Relaxed structures from a DFT study of these cases:
- tetrakis(dimethylamido)hafnium adsorbed on a full inhibitor layer of 1,2,4-triazole (bound by triazole + NH2* → C2H2N3* + NH3; 3.4 per nm²) on amorphous Si3N4 with 4.3 NH2 and 4.3 NH per nm²
- the reaction [C2H2N3]* + Hf(NMe2)4 → NMe2* + [C2H2N3]Hf(NMe2)3 (Hf(NMe2)4 = tetrakis(dimethylamido)hafnium) at a full inhibitor layer of 1,2,4-triazole (bound by triazole + NH2* → C2H2N3* + NH3; 3.4 per nm²) on amorphous Si3N4 with 4.3 NH2 and 4.3 NH per nm²
- the reaction N-H* + Hf(NMe2)4 → N-Hf(NMe2)3* + HNMe2 (Hf(NMe2)4 = tetrakis(dimethylamido)hafnium) at a full inhibitor layer of 1,2,4-triazole (bound by triazole + NH2* → C2H2N3* + NH3; 3.4 per nm²) on amorphous Si3N4 with 4.3 NH2 and 4.3 NH per nm²
- tetrakis(dimethylamido)hafnium adsorbed on a full inhibitor layer of 1,2,4-triazole (bound by triazole + NH2* → C2H2N3* + NH3; 3.4 per nm²), less one molecule per cell, on amorphous Si3N4 with 4.3 NH2 and 4.3 NH per nm²
- the reaction N-H* + Hf(NMe2)4 → N-Hf(NMe2)3* + HNMe2 (Hf(NMe2)4 = tetrakis(dimethylamido)hafnium) at a full inhibitor layer of 1,2,4-triazole (bound by triazole + NH2* → C2H2N3* + NH3; 3.4 per nm²), less one molecule per cell, on amorphous Si3N4 with 4.3 NH2 and 4.3 NH per nm²
- the reaction [C2H2N3]* + Hf(NMe2)4 → NMe2* + [C2H2N3]Hf(NMe2)3 (Hf(NMe2)4 = tetrakis(dimethylamido)hafnium) at a full inhibitor layer of 1,2,4-triazole (bound by triazole + NH2* → C2H2N3* + NH3; 3.4 per nm²), less one molecule per cell, on amorphous Si3N4 with 4.3 NH2 and 4.3 NH per nm²

They can include metastable forms and reference structures, such as a clean host or a free molecule. Learned potentials proposed many of the starting structures, and made any amorphous part.

A slab (C6H32N50Si31), relaxed in r2SCAN+rVV10 with the first 39 atoms held:
119
Lattice="10.7284 0 0 0.5929 10.8538 0 0 0 30" pbc="T T F"
H 2.188 4.547 6
H 5.754 2.33 6.18
H 10.494 4.261 6.169
H 3.997 7.335 6.398
H 6.981 8.052 6.417
H 3.483 2.948 6.589
H 6.258 10.457 6.727
H 5.228 4.859 6.786
Si 1.007 4.577 6.898
H 1.956 8.568 7.009
H 10.335 1.802 7.178
N 3.734 6.919 7.282
Si 5.192 1.868 7.478
N 3.711 2.662 7.536
N 8.811 6.255 7.483
H 2.967 10.382 7.474
N 5.474 0.144 7.553
H 8.732 0.884 7.606
H 11.187 8.916 7.608
N 0.959 6.191 7.706
Si 7.428 7.49 7.714
N 8.138 0.096 7.828
Si 4.791 5.75 7.882
Si 2.231 7.385 7.867
N 10.335 8.554 8.019
N 1.193 3.546 8.275
Si 10.277 6.88 8.401
N 3.258 10.443 8.433
Si 10.619 2.415 8.501
N 6.178 6.616 8.522
Si 6.697 0.455 8.707
N 6.376 2.136 8.839
Si 2.889 3.427 8.774
Si 9.291 9.658 8.783
Si 8.696 4.95 8.914
N 7.897 8.588 8.904
N 9.094 3.269 8.985
N 3.942 4.813 9.137
N 2.371 7.853 9.543
Si 2.257 0.796 9.614
N 0.537 1.139 9.562
Si 3.486 9.263 9.632
Si 7.499 3.024 9.842
N 9.802 5.957 9.788
N 7.273 4.736 9.889
N 3.068 2.265 9.999
N 4.982 8.632 10.02
Si 6.642 8.919 10.038
Si 6.427 6.195 10.213
N 7.101 10.532 10.342
N 9.645 10.524 10.318
Si 3.932 5.099 10.825
N 3.423 10.562 10.801
Si 10.526 0.269 10.906
Si 1.956 7.083 11.109
N 7.065 7.579 11.07
N 2.31 5.352 11.299
N 5.019 6.291 11.25
N 7.788 2.443 11.456
Si 10.028 5.755 11.451
Si 8.421 10.359 11.515
Si 3.66 2.45 11.618
N 4.64 3.793 11.593
Si 4.69 7.948 11.629
N 0.968 9.681 11.612
N 11.098 7.064 11.75
N 10.514 4.126 11.859
N 3.032 7.997 12.149
N 4.739 1.266 12.228
N 10.492 1.358 12.277
Si 9.42 2.759 12.316
Si 1.44 4.241 12.336
Si 4.376 10.705 12.251
Si 10.64 8.584 12.442
N 8.956 8.878 12.378
H 5.12 3.986 12.471
N 8.692 6.007 12.499
Si 7.951 7.517 12.492
Si 6.449 1.77 12.551
N 2.228 2.719 12.585
N 5.286 9.277 12.59
N 7.379 0.387 12.917
Si 2.139 9.374 12.856
Si 1.276 1.409 13.256
H 8.751 5.456 13.349
N 2.955 10.832 13.309
H 5.57 9.195 13.561
H 7.799 10.635 13.713
N 6.175 2.904 13.811
N 8.975 3.174 13.926
N 1.451 5.073 13.942
N 0.864 8.809 13.879
N 7.057 7.478 14.04
H 6.31 5.473 14.065
H 3.438 5.842 14.146
H 7.005 3.33 14.211
H 9.725 3.688 14.394
H 8.735 2.376 14.5
H 5.467 2.68 14.495
C 2.453 5.724 14.572
C 6.369 6.433 14.56
H 0.975 8.152 14.638
N 0.347 5.131 14.745
H 9.871 0.575 14.868
N 0.842 1.82 14.855
N 6.938 8.534 14.906
H 2.619 2.889 15.201
C 10.594 1.005 15.563
C 1.89 2.291 15.749
N 2.063 6.206 15.739
N 5.813 6.744 15.713
C 0.768 5.811 15.796
C 6.189 8.037 15.877
H 0.342 0.168 16.09
H 2.419 1.459 16.236
H 10.063 1.613 16.307
H 1.457 2.924 16.532
H 10.844 6.029 16.629
H 5.909 8.631 16.734

A molecule (C8H20HfN6), relaxed in r2SCAN+rVV10:
35
C8H20HfN6
C -3.381 0.837 1.295
N -4.34 0.725 0.368
C -3.663 0.296 -0.705
N -2.362 0.142 -0.477
N -2.176 0.499 0.844
H -3.548 1.165 2.309
H -4.111 0.091 -1.665
Hf -0.179 -0.007 -0.014
C 1.489 0.359 -2.707
N 0.668 0.851 -1.627
C 0.341 2.257 -1.766
H 2.45 0.892 -2.756
H 1.7 -0.702 -2.568
H 0.997 0.487 -3.683
H -0.285 2.598 -0.929
H -0.215 2.464 -2.691
H 1.242 2.888 -1.766
C 0.493 0.538 2.899
N 0.923 0.721 1.527
C 2.121 1.533 1.458
H -0.41 -0.075 2.949
H 0.274 1.498 3.391
H 1.268 0.036 3.496
H 2.431 1.67 0.421
H 1.964 2.526 1.905
H 2.953 1.064 2.001
C 1.073 -2.792 0.816
N 0.266 -1.967 -0.054
C -0.34 -2.73 -1.132
H 1.515 -2.185 1.607
H 0.477 -3.589 1.283
H 1.889 -3.278 0.263
H -1.007 -3.516 -0.751
H -0.937 -2.081 -1.782
H 0.422 -3.213 -1.76
